Computed properties of Ga2FeAsS3 (Cm)

Ga2FeAsS3 was derived from Ga2AlAsSe3 (Cm; itself a constructed crystal) by replacing Se by S, then replacing Al by Fe.

Our DFT code relaxed the cell in r2SCAN, with our DFT code's soft PAW datasets, plane waves to 500 eV, Gaussian smearing of 0.1 eV. That geometry also served for the hybrid HSE06 (our DFT code). A copy was also relaxed with PBEsol (our DFT code).

Computing times, on virtual CPUs of a shared AMD EPYC server
Method | k-points | One run
r2SCAN (our DFT code) | 10×10×6 | 2.1 min on 4 CPUs
r2SCAN (GPAW) | 10×10×6 | not given
PBEsol (our DFT code) | 10×10×6 | 3.9 min on 1 CPU
MGGAC (VASP) | 10×10×6 | not given
HSE06 (our DFT code) | 6×6×3 | 92 s on 4 CPUs
PBEsol+DMFT (w2dynamics) | 10×6×10 | not given
One run is the wall time to compute the 7-atom cell from scratch, at fixed geometry with those k-points, plus any analysis of its bands, orbitals and charges, which differs between methods. DMFT's k-points and times are for primitive cells, which can have fewer atoms, and one run covers its bands and all the iterations of its loop.

The formation energy's elemental references include the S8 molecule. Bulk Ga2FeAsS3 was computed with parallel spins. At its relaxed geometry under PBEsol, the lower of two antiparallel starts ends about 225 meV per magnetic atom lower, so the moment, gap and stability given are not the ground state's. That test may not hold for r2SCAN, which finds much larger moments.

The crystal is monoclinic (Cm). Its primitive cell in fractional coordinates:
a, b, c = 6.694, 6.694, 6.6 Å; α, β, γ = 98.6°, 98.6°, 32.96°
Fe 0.7754 0.7754 0.2385
Ga 0.9977 0.9977 0.9913
Ga 0.5031 0.5031 0.4928
As 0.5806 0.5806 0.1804
S 0.8215 0.8215 0.934
S 0.3232 0.3232 0.4399
S 0.0657 0.0657 0.6818

Method | Band gap (eV) | Formation energy (eV/atom) | Spin moment per atom (μB) | Volume per atom (Å³)
r2SCAN | 0.06 | −0.521 | 0.71 | 22.70
HSE06 | 1.01 | n/a | 0.71 | n/a
PBEsol | 0.00 | −0.323 | 0.54 | 21.66

The r2SCAN gap is so narrow that the bands may be crossed or inverted. Dynamical mean-field theory (PBEsol+DMFT in w2dynamics; U = 6.6 eV and J = 0.82 eV on Fe d; a static U of 2 eV on As p and 3 eV on S p) describes the paramagnet at 600 K. Such results depend on U and J, and some true Mott insulators stay metals. The paramagnet is a bad metal, in which d electrons of Fe scatter too strongly to form quasiparticles, so it has no mass enhancement. It has unscreened d moments of up to 3.2 μB.

At 0 K, the machine-learned potential SevenNet-0 finds no imaginary vibration in a supercell of 56 atoms.